Relaxed surfaces of TaMgN2 (R-3m)

Miller indices refer to the conventional cell with roughly a = 3.1 Å, c = 15.1 Å. A slab's termination, or an adsorbate's site, needn't be the most stable one. Unless it was free, the lattice is the bulk crystal's, which may come from another functional.

A (10-14) slab (7 Mg, 14 N and 7 Ta atoms), relaxed in r2SCAN:
28
Lattice="3.0443 0 0 0 6.2493 0 0 0 28.0166" pbc="T T F"
N 0 0.008 7.401
Mg 1.522 1.694 7.415
N 0 3.367 7.352
Ta 1.522 4.787 7.607
N 1.522 1.633 9.543
N 1.522 4.749 9.568
Ta 0 0.126 9.717
Mg 0 3.133 9.659
Ta 1.522 1.419 11.71
Mg 1.522 4.604 11.848
N 0 3.008 11.883
N 0 6.146 11.879
N 1.522 1.483 13.959
Ta 0 2.966 14.008
Mg 0 6.091 14.008
N 1.522 4.449 14.057
N 0 2.924 16.133
N 0 6.035 16.137
Mg 1.522 1.328 16.169
Ta 1.522 4.513 16.306
Ta 0 5.806 18.3
N 1.522 1.183 18.448
Mg 0 2.799 18.357
N 1.522 4.299 18.474
Ta 1.522 1.145 20.409
Mg 1.522 4.238 20.601
N 0 5.924 20.615
N 0 2.565 20.665

A (10-17) slab (14 Mg, 28 N and 14 Ta atoms), relaxed in r2SCAN:
56
Lattice="3.0443 0 0 0 16.0674 0 0 0 26.7694" pbc="T T F"
Mg 0 4.696 7.36
N 1.522 3.285 7.876
N 0 11.235 8.073
Ta 0 1.952 8.504
Ta 1.522 9.964 8.499
N 1.522 0.531 8.65
N 0 8.544 8.715
Mg 1.522 7.043 9.076
Mg 0 15.096 9.114
N 0 5.501 9.373
N 1.522 13.571 9.573
Ta 0 12.184 9.868
Ta 1.522 4.133 10.029
N 0 2.51 10.364
N 1.522 10.58 10.372
Mg 1.522 0.977 10.905
Mg 0 8.986 10.904
N 0 15.558 11.225
N 1.522 7.494 11.338
Ta 0 5.922 11.577
Ta 1.522 14.167 11.769
N 0 12.601 11.963
N 1.522 4.508 12.173
Mg 1.522 11.062 12.52
Mg 0 3.033 12.558
N 1.522 1.523 12.954
N 0 9.502 13.01
Ta 0 0 13.385
Ta 1.522 8.034 13.385
N 0 6.566 13.76
N 1.522 14.544 13.815
Mg 1.522 5.006 14.249
Mg 0 13.035 14.212
N 1.522 11.56 14.597
N 0 3.466 14.806
Ta 1.522 1.9 15
Ta 0 10.145 15.192
N 1.522 8.573 15.431
N 0 0.51 15.544
Mg 0 7.081 15.866
Mg 1.522 15.09 15.864
N 1.522 5.487 16.397
N 0 13.557 16.405
Ta 1.522 11.935 16.741
Ta 0 3.883 16.901
N 1.522 2.497 17.196
N 0 10.566 17.396
Mg 0 0.971 17.655
Mg 1.522 9.024 17.694
N 0 7.524 18.055
N 1.522 15.536 18.119
Ta 1.522 6.104 18.27
Ta 0 14.115 18.266
N 0 4.832 18.696
N 1.522 12.782 18.893
Mg 0 11.372 19.41
